Relaxed surfaces of Lu2Mo3O12 (P-421m)

Miller indices refer to the conventional cell with roughly a = 7.2 Å, c = 10.4 Å. A slab's termination, or an adsorbate's site, needn't be the most stable one. Unless it was free, the lattice is the bulk crystal's, which may come from another functional.

A (201) slab (12 Lu, 18 Mo and 72 O atoms), relaxed in r2SCAN with the first 38 atoms held:
102
Lattice="7.2667 0 0 0 22.1081 0 0 0 27.0515" pbc="T T F"
O 4.544 14.584 11.605
O 0.293 7.976 11.756
O 3.927 5.772 11.864
O 0.911 21.273 12.015
Lu 5.922 20.659 12.261
O 5.264 3.384 12.456
O 6.974 18.759 12.537
O 2.003 3.345 12.569
O 3.693 20.902 12.648
Mo 5.129 10.487 12.728
O 1.403 16.461 12.913
O 3.574 9.725 13
O 5.863 0.657 13.056
Lu 1.345 9.295 13.152
O 5.037 12.168 13.215
O 2.722 13.985 13.326
Mo 2.138 21.33 13.334
Mo 3.633 6.277 13.526
O 5.863 16.268 13.466
Mo 0 17.331 13.526
O 2.23 7.34 13.585
Mo 5.771 2.278 13.718
O 6.356 9.623 13.726
O 1.404 11.44 13.836
Lu 4.978 14.313 13.899
O 2.23 0.843 13.995
O 5.037 7.147 14.139
O 7.207 13.883 14.052
Mo 1.496 13.121 14.324
O 0.06 2.706 14.404
O 3.34 4.849 14.515
O 5.636 20.263 14.483
O 1.63 20.224 14.596
Lu 2.289 2.949 14.791
O 4.544 2.335 15.036
O 0.293 17.836 15.187
O 3.927 15.632 15.296
O 0.911 9.024 15.447
O 5.546 0.564 7.598
O 4.068 18.472 8.301
O 0.711 11.431 8.671
O 3.617 10.934 8.926
O 6.623 8.922 9.034
Lu 5.825 10.887 9.01
Mo 5.108 0.63 9.23
O 5.471 15.764 9.154
O 1.328 6.92 9.345
O 3.44 0.022 9.459
O 5.751 12.981 9.463
Mo 2.117 11.49 9.745
O 5.227 2.315 9.751
O 2.963 3.991 9.949
O 5.882 6.302 9.913
Mo 3.499 18.559 9.887
O 2.046 19.652 9.867
Lu 1.336 21.627 9.929
Mo 7.179 7.531 10.044
O 6.343 21.696 10.157
O 1.341 1.629 10.35
O 2.36 13.153 10.294
Mo 5.823 14.562 10.284
O 2.984 16.913 10.445
Lu 5.075 4.428 10.535
O 0.085 4.156 10.599
Mo 1.603 3.316 10.855
O 0.191 14.831 10.939
O 4.774 19.295 10.896
O 1.721 10.487 11.133
O 5.634 10.462 11.051
Lu 2.319 15.14 11.395
Lu 5.952 8.468 15.657
O 5.354 13.121 15.918
O 2.001 13.146 16.001
O 3.824 8.777 16.113
O 1.141 4.314 16.156
Mo 5.236 20.292 16.197
Lu 1.441 19.18 16.516
O 3.718 19.452 16.453
O 6.618 6.695 16.606
O 4.975 21.98 16.702
Mo 2.19 9.046 16.768
O 5.994 10.455 16.758
O 2.709 1.912 16.895
Mo 3.546 16.077 17.008
Lu 4.969 1.981 17.123
O 2.249 17.306 17.139
O 6.597 19.617 17.102
O 5.679 3.956 17.184
Mo 7.132 5.049 17.165
Mo 5.751 12.118 17.307
O 1.594 21.294 17.301
O 7.073 1.478 17.593
O 2.118 10.627 17.589
O 4.962 16.688 17.706
Mo 1.475 0.87 17.822
O 1.837 7.844 17.898
Lu 2.192 12.721 18.042
O 2.99 14.686 18.018
O 7.25 12.674 18.126
O 4.344 12.177 18.38
O 0.435 5.137 18.75
O 1.912 0.936 19.454

A (101) slab (8 Lu, 12 Mo and 48 O atoms), relaxed in r2SCAN with the first 24 atoms held:
68
Lattice="7.2667 0 0 0 12.7199 0 0 0 26.7674" pbc="T T F"
O 0.06 2.817 11.775
Mo 3.633 6.493 11.893
Lu 2.289 2.947 12.213
O 2.23 7.5 12.237
O 4.544 2.29 12.284
Lu 1.345 9.5 12.347
O 3.574 9.955 12.316
Mo 5.129 10.762 12.26
O 3.34 4.851 12.46
O 5.037 7.165 12.718
O 6.356 9.661 12.988
O 5.037 12.25 13.183
O 1.404 11.38 13.584
O 2.722 1.249 13.779
O 1.403 3.745 14.05
O 6.974 6.059 14.308
Lu 4.978 1.41 14.42
Mo 1.496 0.148 14.508
O 7.207 0.955 14.451
O 5.863 3.41 14.531
O 0.911 8.62 14.483
Lu 5.922 7.963 14.555
Mo 0 4.417 14.875
O 3.693 8.092 14.992
O 1.782 2.58 7.877
O 3.272 4.986 7.851
O 1.426 8.533 7.975
O 6.443 10.273 8.111
O 0.125 4.858 8.231
O 6.092 7.443 8.36
Mo 1.773 4.159 8.511
Lu 5.21 5.561 8.61
O 3.575 12.305 8.74
O 0.62 12.678 8.694
Mo 7.216 8.778 8.766
Lu 5.753 12.143 8.77
Mo 2.07 12.531 9.699
O 5.768 1.329 9.854
O 5.357 4.124 10.194
O 4.03 6.527 10.174
O 2.03 3.989 10.259
O 0.257 8.861 10.528
O 5.616 11.195 10.63
O 1.78 11.141 10.728
O 2.247 1.181 10.791
Mo 5.772 2.638 11.02
Mo 2.138 8.272 15.748
O 5.881 9.728 15.976
O 5.413 12.489 16.039
O 1.983 12.435 16.138
O 3.89 2.049 16.239
O 5.663 6.921 16.508
O 0.397 4.383 16.593
O 1.724 6.786 16.573
O 2.134 9.581 16.914
Mo 5.703 11.099 17.068
Mo 3.582 2.132 18.002
O 7.209 11.325 18.027
Lu 2.12 11.487 17.997
O 4.253 10.952 18.073
Lu 1.577 5.349 18.157
Mo 5.406 6.751 18.257
O 2.458 3.467 18.407
O 3.758 6.052 18.536
O 2.81 0.637 18.656
O 5.06 2.377 18.793
O 6.905 5.924 18.916
O 5.415 8.33 18.89

A (001) slab (4 Lu, 6 Mo and 24 O atoms), relaxed in r2SCAN:
34
Lattice="7.2667 0 0 0 7.2667 0 0 0 26.1643" pbc="T T F"
O 2.199 1.434 7.586
O 5.067 5.833 7.586
Mo 2.153 1.481 9.269
Mo 5.114 5.786 9.269
O 5.66 0.124 9.848
O 3.757 2.027 9.848
O 0.893 2.74 9.762
O 6.373 4.527 9.762
O 3.51 5.24 9.848
O 1.606 7.143 9.848
Lu 5.927 2.294 10.374
Lu 1.34 4.973 10.374
O 6.956 1.403 12.064
O 5.036 3.322 12.064
O 2.23 3.945 12.064
O 0.311 5.864 12.064
Mo 0 0 13.082
Mo 3.633 3.633 13.082
O 1.403 0.311 14.1
O 3.322 2.23 14.1
O 3.945 5.036 14.1
O 5.864 6.956 14.1
Lu 2.294 1.34 15.79
Lu 4.973 5.927 15.79
O 0.124 1.606 16.316
O 2.027 3.51 16.316
O 5.24 3.757 16.316
O 7.143 5.66 16.316
O 4.527 0.893 16.403
O 2.74 6.373 16.403
Mo 5.786 2.153 16.895
Mo 1.481 5.114 16.895
O 5.833 2.199 18.578
O 1.434 5.067 18.578
